Relaxed crystal structures

AgCd2AlS4 (I-42m), relaxed in r2SCANh:
{"group": "I-42m", "cell": {"a": 5.815, "c": 10.987}, "sites": [["Ag", "2a", 0, 0, 0], ["Cd", "4d", 0, 0.5, 0.25], ["Al", "2b", 0, 0, 0.5], ["S", "8i", 0.2264, 0.2264, 0.384]]}

Ag8Cd15Al8SnS32 (I-4), relaxed in r2SCANh:
{"group": "I-4", "cell": {"a": 11.692, "c": 21.953}, "sites": [["Ag", "8g", 0.002, 0.2513, 0.1255], ["Ag", "8g", 0.0027, 0.2494, 0.6242], ["Cd", "2a", 0, 0, 0], ["Cd", "2b", 0, 0, 0.5], ["Cd", "2c", 0, 0.5, 0.25], ["Cd", "4e", 0, 0, 0.2504], ["Cd", "4f", 0, 0.5, 0.5005], ["Cd", "8g", 0.2462, 0.2535, 0.2492], ["Cd", "8g", 0.2492, 0.2507, 0.5], ["Al", "8g", 0, 0.7497, 0.3757], ["Al", "8g", 0.0032, 0.2451, 0.8767], ["Sn", "2d", 0, 0.5, 0.75], ["S", "8g", 0.1113, 0.3645, 0.3176], ["S", "8g", 0.1109, 0.6386, 0.9325], ["S", "8g", 0.1118, 0.8631, 0.8169], ["S", "8g", 0.1126, 0.1371, 0.4335], ["S", "8g", 0.1131, 0.6373, 0.4338], ["S", "8g", 0.1127, 0.8626, 0.3174], ["S", "8g", 0.1158, 0.1326, 0.9342], ["S", "8g", 0.1241, 0.3533, 0.822]]}

Ag8Cd16Al7SbS32 (I-42m), relaxed in r2SCANh:
{"group": "I-42m", "cell": {"a": 11.705, "c": 22.031}, "sites": [["Ag", "4d", 0, 0.5, 0.25], ["Ag", "4e", 0, 0, 0.2507], ["Ag", "8i", 0.2438, 0.2438, 0.0036], ["Cd", "16j", 0.0003, 0.2486, 0.1251], ["Cd", "16j", 0.0022, 0.2569, 0.3715], ["Al", "2a", 0, 0, 0], ["Al", "4c", 0, 0.5, 0], ["Al", "8i", 0.2483, 0.2483, 0.7485], ["Sb", "2b", 0, 0, 0.5], ["S", "8i", 0.1117, 0.1117, 0.9416], ["S", "8i", 0.1317, 0.1317, 0.4347], ["S", "8i", 0.1362, 0.1362, 0.6901], ["S", "8i", 0.137, 0.137, 0.1925], ["S", "16j", 0.112, 0.3877, 0.0589], ["S", "16j", 0.1327, 0.3593, 0.8054]]}

Ag8BiCd16Al7S32 (I-42m), relaxed in r2SCANh:
{"group": "I-42m", "cell": {"a": 11.708, "c": 22.062}, "sites": [["Ag", "4d", 0, 0.5, 0.25], ["Ag", "4e", 0, 0, 0.2491], ["Ag", "8i", 0.2434, 0.2434, 0.496], ["Bi", "2a", 0, 0, 0], ["Cd", "16j", 0.0004, 0.2483, 0.3749], ["Cd", "16j", 0.0024, 0.2579, 0.1291], ["Al", "2b", 0, 0, 0.5], ["Al", "4c", 0, 0.5, 0], ["Al", "8i", 0.2481, 0.2481, 0.7516], ["S", "8i", 0.1116, 0.1116, 0.5584], ["S", "8i", 0.1341, 0.1341, 0.0669], ["S", "8i", 0.1362, 0.1362, 0.8102], ["S", "8i", 0.1371, 0.1371, 0.3073], ["S", "16j", 0.112, 0.3878, 0.441], ["S", "16j", 0.1319, 0.3587, 0.6949]]}

Ag8Cd16Al7SbS32 (I-42m), relaxed in HSEsol:
{"group": "I-42m", "cell": {"a": 11.561, "c": 22.004}, "sites": [["Ag", "4d", 0, 0.5, 0.25], ["Ag", "4e", 0, 0, 0.2506], ["Ag", "8i", 0.244, 0.244, 0.0027], ["Cd", "16j", 0.0005, 0.2487, 0.1251], ["Cd", "16j", 0.0017, 0.2567, 0.3716], ["Al", "2a", 0, 0, 0], ["Al", "4c", 0, 0.5, 0], ["Al", "8i", 0.2486, 0.2486, 0.7488], ["Sb", "2b", 0, 0, 0.5], ["S", "8i", 0.1126, 0.1126, 0.9414], ["S", "8i", 0.1318, 0.1318, 0.4346], ["S", "8i", 0.1353, 0.1353, 0.6904], ["S", "8i", 0.1361, 0.1361, 0.1925], ["S", "16j", 0.1133, 0.3865, 0.0588], ["S", "16j", 0.1318, 0.3605, 0.8058]]}

Ag8Cd15Al8SnS32 (I-4), relaxed in HSEsol:
{"group": "I-4", "cell": {"a": 11.554, "c": 21.911}, "sites": [["Ag", "8g", 0.0022, 0.2515, 0.1254], ["Ag", "8g", 0.0029, 0.2495, 0.6244], ["Cd", "2a", 0, 0, 0], ["Cd", "2b", 0, 0, 0.5], ["Cd", "2c", 0, 0.5, 0.25], ["Cd", "4e", 0, 0, 0.2503], ["Cd", "4f", 0, 0.5, 0.5005], ["Cd", "8g", 0.2463, 0.2536, 0.2493], ["Cd", "8g", 0.2492, 0.2506, 0.4999], ["Al", "8g", 0.0001, 0.2502, 0.3757], ["Al", "8g", 0.0029, 0.2449, 0.8768], ["Sn", "2d", 0, 0.5, 0.75], ["S", "8g", 0.1123, 0.3656, 0.3176], ["S", "8g", 0.112, 0.6377, 0.9326], ["S", "8g", 0.1131, 0.864, 0.8169], ["S", "8g", 0.1138, 0.1358, 0.4334], ["S", "8g", 0.1139, 0.6364, 0.4339], ["S", "8g", 0.1136, 0.8636, 0.3173], ["S", "8g", 0.1169, 0.1315, 0.9342], ["S", "8g", 0.1249, 0.354, 0.822]]}

Ag7CuCd16Al8S32 (I-42m), relaxed in r2SCANh:
{"group": "I-42m", "cell": {"a": 11.585, "c": 21.958}, "sites": [["Ag", "2a", 0, 0, 0], ["Ag", "4c", 0, 0.5, 0], ["Ag", "8i", 0.2492, 0.2492, 0.2497], ["Cu", "2b", 0, 0, 0.5], ["Cd", "16j", 0.0004, 0.251, 0.8757], ["Cd", "16j", 0.0016, 0.2466, 0.3756], ["Al", "4d", 0, 0.5, 0.25], ["Al", "4e", 0, 0, 0.249], ["Al", "8i", 0.2457, 0.2457, 0.5005], ["S", "8i", 0.1132, 0.1132, 0.1907], ["S", "8i", 0.1132, 0.1132, 0.6928], ["S", "8i", 0.127, 0.127, 0.4466], ["S", "8i", 0.1402, 0.1402, 0.9427], ["S", "16j", 0.1127, 0.3856, 0.3084], ["S", "16j", 0.1352, 0.3622, 0.5582]]}

Ag8Cd16Al8TeS31 (Cm), relaxed in r2SCANh:
{"group": "Cm", "cell": {"a": 16.519, "b": 16.536, "c": 13.73, "beta": 126.78}, "sites": [["Ag", "2a", 0, 0, 0], ["Ag", "2a", 0.0037, 0, 0.5033], ["Ag", "2a", 0.4923, 0, 0.517], ["Ag", "2a", 0.5008, 0, 0.0014], ["Ag", "4b", 0.2495, 0.2509, 0.4995], ["Ag", "4b", 0.2511, 0.2533, 0.9975], ["Cd", "4b", 0.0062, 0.126, 0.7547], ["Cd", "4b", 0.2505, 0.1257, 0.2502], ["Cd", "4b", 0.2508, 0.3746, 0.2518], ["Cd", "4b", 0.2523, 0.1251, 0.7518], ["Cd", "4b", 0.2515, 0.3754, 0.75], ["Cd", "4b", 0.4924, 0.1344, 0.2384], ["Cd", "4b", 0.4998, 0.125, 0.7518], ["Cd", "4b", 0.4999, 0.3769, 0.2498], ["Al", "2a", 0.2495, 0, 0.5011], ["Al", "2a", 0.2498, 0, 0.9997], ["Al", "2a", 0.7501, 0, 0.0001], ["Al", "2a", 0.7651, 0, 0.511], ["Al", "4b", 0.0014, 0.249, 0.5015], ["Al", "4b", 0.0017, 0.2488, 0.9999], ["Te", "2a", 0.5711, 0, 0.3864], ["S", "2a", 0.0793, 0, 0.3855], ["S", "2a", 0.0797, 0, 0.8849], ["S", "2a", 0.3006, 0, 0.3815], ["S", "2a", 0.3065, 0, 0.8852], ["S", "2a", 0.5795, 0, 0.8848], ["S", "2a", 0.8055, 0, 0.8841], ["S", "2a", 0.8107, 0, 0.3857], ["S", "4b", 0.0559, 0.247, 0.3846], ["S", "4b", 0.0576, 0.2506, 0.8855], ["S", "4b", 0.0586, 0.1364, 0.1166], ["S", "4b", 0.0592, 0.3619, 0.1143], ["S", "4b", 0.0609, 0.1365, 0.6179], ["S", "4b", 0.0606, 0.3603, 0.6211], ["S", "4b", 0.3026, 0.1152, 0.1103], ["S", "4b", 0.3086, 0.1133, 0.6162], ["S", "4b", 0.3085, 0.3876, 0.1169], ["S", "4b", 0.3154, 0.3855, 0.6216], ["S", "4b", 0.3305, 0.2499, 0.3855], ["S", "4b", 0.331, 0.2505, 0.884]]}

Ag8HgCd15Al8S32 (I-4), relaxed in r2SCANh:
{"group": "I-4", "cell": {"a": 11.658, "c": 21.883}, "sites": [["Ag", "8g", 0.0001, 0.2503, 0.3751], ["Ag", "8g", 0.0006, 0.2511, 0.8743], ["Hg", "2a", 0, 0, 0], ["Cd", "2b", 0, 0, 0.5], ["Cd", "2c", 0, 0.5, 0.25], ["Cd", "2d", 0, 0.5, 0.75], ["Cd", "4e", 0, 0, 0.25], ["Cd", "4f", 0, 0.5, 0], ["Cd", "8g", 0.2499, 0.2501, 0], ["Cd", "8g", 0.2498, 0.2501, 0.25], ["Al", "8g", 0.0001, 0.7501, 0.125], ["Al", "8g", 0.0001, 0.7503, 0.625], ["S", "8g", 0.1132, 0.1367, 0.567], ["S", "8g", 0.1131, 0.3632, 0.1829], ["S", "8g", 0.1128, 0.3628, 0.6832], ["S", "8g", 0.113, 0.6371, 0.0669], ["S", "8g", 0.113, 0.637, 0.567], ["S", "8g", 0.1132, 0.8632, 0.1831], ["S", "8g", 0.1134, 0.8633, 0.683], ["S", "8g", 0.1147, 0.1368, 0.0678]]}

LiAg7Cd16Al8S32 (I-42m), relaxed in r2SCANh:
{"group": "I-42m", "cell": {"a": 11.641, "c": 21.849}, "sites": [["Li", "2a", 0, 0, 0], ["Ag", "2b", 0, 0, 0.5], ["Ag", "4c", 0, 0.5, 0], ["Ag", "8i", 0.2498, 0.2498, 0.2497], ["Cd", "16j", 0.0001, 0.2502, 0.3751], ["Cd", "16j", 0.0012, 0.2488, 0.8757], ["Al", "4d", 0, 0.5, 0.25], ["Al", "4e", 0, 0, 0.25], ["Al", "8i", 0.2486, 0.2486, 0.0001], ["S", "8i", 0.1131, 0.1131, 0.1918], ["S", "8i", 0.1132, 0.1132, 0.6918], ["S", "8i", 0.1327, 0.1327, 0.9448], ["S", "8i", 0.1379, 0.1379, 0.4421], ["S", "16j", 0.1129, 0.3861, 0.8081], ["S", "16j", 0.1365, 0.3631, 0.0581]]}

NaAg7Cd16Al8S32 (I-42m), relaxed in r2SCANh:
{"group": "I-42m", "cell": {"a": 11.709, "c": 21.771}, "sites": [["Na", "2a", 0, 0, 0], ["Ag", "2b", 0, 0, 0.5], ["Ag", "4c", 0, 0.5, 0], ["Ag", "8i", 0.249, 0.249, 0.2498], ["Cd", "16j", 0.0005, 0.2492, 0.6255], ["Cd", "16j", 0.0002, 0.2523, 0.875], ["Al", "4d", 0, 0.5, 0.25], ["Al", "4e", 0, 0, 0.2489], ["Al", "8i", 0.2475, 0.2475, 0.4994], ["S", "8i", 0.113, 0.113, 0.1907], ["S", "8i", 0.1131, 0.1131, 0.6931], ["S", "8i", 0.1348, 0.1348, 0.4415], ["S", "8i", 0.1417, 0.1417, 0.9401], ["S", "16j", 0.1125, 0.3863, 0.3077], ["S", "16j", 0.1362, 0.362, 0.5579]]}

SrAg8Cd15Al8S32 (I-4), relaxed in r2SCANh:
{"group": "I-4", "cell": {"a": 11.71, "c": 21.936}, "sites": [["Ag", "8g", 0.002, 0.2515, 0.1264], ["Ag", "8g", 0.0027, 0.2488, 0.6244], ["Sr", "2a", 0, 0, 0], ["Cd", "2b", 0, 0, 0.5], ["Cd", "2c", 0, 0.5, 0.25], ["Cd", "2d", 0, 0.5, 0.75], ["Cd", "4e", 0, 0, 0.2489], ["Cd", "4f", 0, 0.5, 0.0007], ["Cd", "8g", 0.2446, 0.245, 0.5008], ["Cd", "8g", 0.2484, 0.7511, 0.7504], ["Al", "8g", 0.0003, 0.7506, 0.3739], ["Al", "8g", 0.0051, 0.256, 0.8733], ["S", "8g", 0.1105, 0.1348, 0.432], ["S", "8g", 0.11, 0.8611, 0.8183], ["S", "8g", 0.1112, 0.6369, 0.9332], ["S", "8g", 0.1122, 0.3621, 0.316], ["S", "8g", 0.1127, 0.6377, 0.4322], ["S", "8g", 0.1131, 0.8629, 0.3158], ["S", "8g", 0.1166, 0.3685, 0.8154], ["S", "8g", 0.1274, 0.1498, 0.9271]]}
